Relaxed structures from a DFT study of gaseous RuCl(CO)4; name: tetracarbonylchlororuthenium

They can include metastable forms and fragments. An ion may have rearranged or come apart. Learned potentials proposed many of the starting structures.

The neutral form of RuCl(CO)4 (4 C, 1 Cl, 4 O and 1 Ru atoms, doublet), relaxed in ωB97X-D3(BJ):
10
pbc="F F F"
Ru -0.034 0.342 0.103
Cl -0.872 1.304 2.094
C 0.71 0.067 -1.623
O 1.155 -0.105 -2.656
C -0.283 -1.542 0.539
O -0.415 -2.645 0.761
C 1.742 0.525 0.936
O 2.738 0.624 1.458
C -1.843 0.635 -0.622
O -2.898 0.795 -0.99

The cation of RuCl(CO)4 (4 C, 1 Cl, 4 O and 1 Ru atoms, charge +1, singlet), relaxed in ωB97X-D3(BJ):
10
pbc="F F F"
Ru -0.155 0.182 0.371
Cl -0.423 2.291 1.153
C 0.587 0.279 -1.338
O 1.036 0.393 -2.362
C -0.156 -1.77 0.227
O -0.169 -2.891 0.175
C 1.668 0.259 1.224
O 2.676 0.352 1.696
C -2.018 0.374 -0.369
O -3.046 0.53 -0.778

The anion of RuCl(CO)4 (4 C, 1 Cl, 4 O and 1 Ru atoms, charge -1, singlet), relaxed in ωB97X-D3(BJ):
10
pbc="F F F"
Ru -0.098 0.107 0.069
Cl -1.602 1.744 1.142
C -1.095 0.414 -1.561
O -1.687 0.597 -2.527
C 1.027 -1.119 -0.733
O 1.731 -1.883 -1.232
C 1.363 1.285 0.539
O 2.233 1.981 0.817
C -0.744 -1.181 1.36
O -1.127 -1.946 2.126
